Relaxed structures from a DFT study of these cases:
- bulk wurtzite Al0.67Sc0.33N; ordered alloy with zigzag chains of the rarer cation, stress-free
- bulk bcc Ta; stress-free
- a shorted capacitor of wurtzite Al0.67Sc0.33N (0001) between Ta(111) electrodes; 8 cation planes thick, ordered alloy with zigzag chains of the rarer cation, bcc Ta strained to fit the film, single domain

They can include metastable forms, forms that only their symmetry keeps from distorting, and reference structures, such as a clean host or a free molecule. Many lattices were held, and may come from another functional. Learned potentials proposed many of the starting structures, and made any amorphous part.

An electrode's bulk crystal (Ta), relaxed in r2SCAN+rVV10 with the lattice free:
{"group": "Im-3m", "cell": {"a": 3.295}, "sites": [["Ta", "2a", 0, 0, 0]]}

A periodic stack of film and electrode (48 Al, 72 N, 24 Sc and 36 Ta atoms), relaxed in r2SCAN+rVV10 with its third lattice vector free:
180
Lattice="0 9.8101 0 -8.4546 4.9051 0 1.9951 -4.4516 28.4994" pbc="T T T"
Al -8.442 11.099 0.118
N -6.646 11.202 0.054
Al -5.641 12.696 0.122
N -5.506 6.334 1.711
N -8.299 7.565 1.714
N -2.671 1.45 1.803
N -2.762 7.65 1.763
N -2.919 4.556 1.987
N -0.039 6.239 1.988
N -5.517 12.688 1.995
N -0.169 9.397 2.104
N -5.721 9.405 2.167
Sc -3.639 9.448 2.33
Al -6.602 11.137 2.29
Al -0.921 1.299 2.444
Al -3.719 2.895 2.44
Sc -0.868 4.43 2.37
Sc -6.512 4.605 2.376
Al -3.761 6.212 2.396
Al -6.551 7.721 2.413
Al -1.019 7.722 2.473
N -1.016 1.422 4.31
N -3.799 2.772 4.321
N -3.864 6.321 4.28
N -6.681 7.622 4.285
N -1.071 7.642 4.344
N -6.671 11.23 4.257
N -6.436 4.547 4.547
N -0.797 4.501 4.535
N -3.587 9.453 4.509
Sc -5.708 9.451 4.695
Sc -0.085 -0.39 4.788
Al -5.613 2.842 4.849
Sc -2.879 4.555 4.841
Al -2.788 1.322 4.919
Al 0.025 2.837 4.935
Al -5.622 6.223 4.921
Al 0.018 6.202 4.865
Al -2.833 7.755 4.923
N -5.531 2.733 6.749
N -2.719 1.415 6.796
N 0.1 2.745 6.805
N -5.536 6.323 6.79
N 0.089 6.306 6.763
N -2.747 7.647 6.798
N -5.785 9.433 6.946
N -0.156 -0.38 6.965
N -2.952 4.536 7.016
Sc -6.507 4.519 7.208
Sc -0.857 4.532 7.29
Sc -3.707 9.442 7.252
Al -6.583 11.111 7.343
Al -0.945 1.301 7.38
Al -3.772 2.847 7.376
Al -3.775 6.213 7.402
Al -0.955 7.746 7.355
Al -6.574 7.763 7.378
N -1.024 7.643 9.238
N -6.665 11.22 9.237
N -1.016 1.407 9.257
N -3.847 2.746 9.264
N -3.849 6.305 9.28
N -6.657 7.658 9.263
N -6.417 4.53 9.367
N -3.612 9.434 9.449
N -0.798 4.53 9.523
Sc -0.036 -0.383 9.707
Sc -5.702 9.443 9.747
Al -2.793 1.302 9.835
Al -5.639 2.867 9.824
Sc -2.9 4.525 9.753
Al -5.64 6.19 9.838
Al -2.795 7.753 9.832
Al 0.026 2.832 9.861
Al 0.025 6.23 9.853
N -2.714 1.414 11.717
N -5.571 2.78 11.704
N -5.574 6.278 11.722
N 0.106 6.338 11.746
N -2.715 7.639 11.711
N 0.103 2.731 11.752
N -0.12 -0.374 11.851
N -5.784 9.437 11.933
N -2.976 4.527 12.02
Sc -0.834 4.535 12.134
Sc -3.67 9.429 12.181
Al -0.934 1.269 12.324
Al -3.811 2.8 12.297
Sc -6.539 4.525 12.344
Al -3.809 6.257 12.307
Al -6.572 7.737 12.333
Al -0.941 7.796 12.323
Al -6.568 11.139 12.329
N -1.003 1.356 14.204
N -3.898 2.698 14.198
N -3.892 6.348 14.215
N -6.64 7.628 14.216
N -1.012 7.715 14.198
N -6.631 11.257 14.209
Sc -2.955 4.523 14.331
N -3.557 9.42 14.299
N -0.815 4.545 14.369
N -6.448 4.524 14.574
Sc -5.631 9.443 14.635
Al 0.028 2.824 14.718
Al 0.039 6.268 14.701
Al -2.803 1.27 14.777
Al -2.797 7.769 14.82
Al -5.63 6.216 14.942
Sc -0.088 -0.378 14.975
Al -5.622 2.843 14.955
N -2.736 1.434 16.637
N 0.072 2.813 16.604
N 0.081 6.316 16.581
Sc -1.066 4.585 16.676
N -2.712 7.602 16.696
N -5.709 9.442 16.701
N -5.473 2.699 16.906
N -5.549 6.371 16.878
Al -3.535 3.08 17.139
N -0.221 -0.325 17.187
Al -6.624 7.902 17.21
Al -3.669 6.097 17.32
Al -6.664 10.947 17.279
Al -1.012 1.494 17.375
Sc -3.662 9.455 17.429
Sc -6.463 4.561 17.545
Al -1.006 7.541 17.505
Ta -5.119 2.339 19.121
N -6.856 8.037 19.107
Ta -0.325 4.194 19.223
Ta -0.569 -0.357 19.322
Ta -5.046 6.979 19.489
Ta -3.476 4.559 19.722
Ta -2.132 2.048 19.925
Ta 0.748 6.988 19.955
Ta -6.223 9.583 20.374
Ta 0.688 1.895 20.619
Ta -3.415 9.345 20.628
Ta -2.024 6.81 20.681
Ta -6.197 4.434 20.829
Ta -4.747 1.913 21.656
Ta -0.59 4.318 21.664
Ta -0.548 -0.76 21.902
Ta -4.768 6.726 22.053
Ta -1.89 1.653 22.648
Ta -3.342 4.247 22.714
Ta 0.917 6.611 22.694
Ta -6.147 9.042 23.286
Ta -3.195 -0.799 23.432
Ta 0.908 1.569 23.538
Ta -1.805 6.518 23.549
Ta -6.022 4.007 23.695
Ta -4.685 1.599 24.204
Ta -0.638 3.917 24.252
Ta -0.36 -0.806 24.488
Ta -4.622 6.649 24.766
Ta -1.897 1.498 25.505
Ta 1.088 6.127 25.544
Ta -4.032 3.658 25.755
Ta 1.382 3.209 25.932
Ta 1.634 0.352 26.017
Ta -2.341 8.102 26.001
Ta -4.687 9.493 26.021
Ta -1.914 5.354 26.063
N 0.992 -3.102 27.622
N -1.839 1.804 27.625
N -4.623 3.243 27.667
N 0.957 3.133 27.919
N -1.869 -1.673 27.971
N 1.296 0.055 28.043
N -4.487 0.07 28.096
N -1.607 5.02 28.094
Sc -0.816 0.087 28.291
Al -3.616 1.744 28.315
Al -6.398 3.221 28.323
Al -0.858 3.278 28.359
Sc 1.883 4.962 28.439
Al -0.74 6.698 28.428
Sc -3.739 5.03 28.485
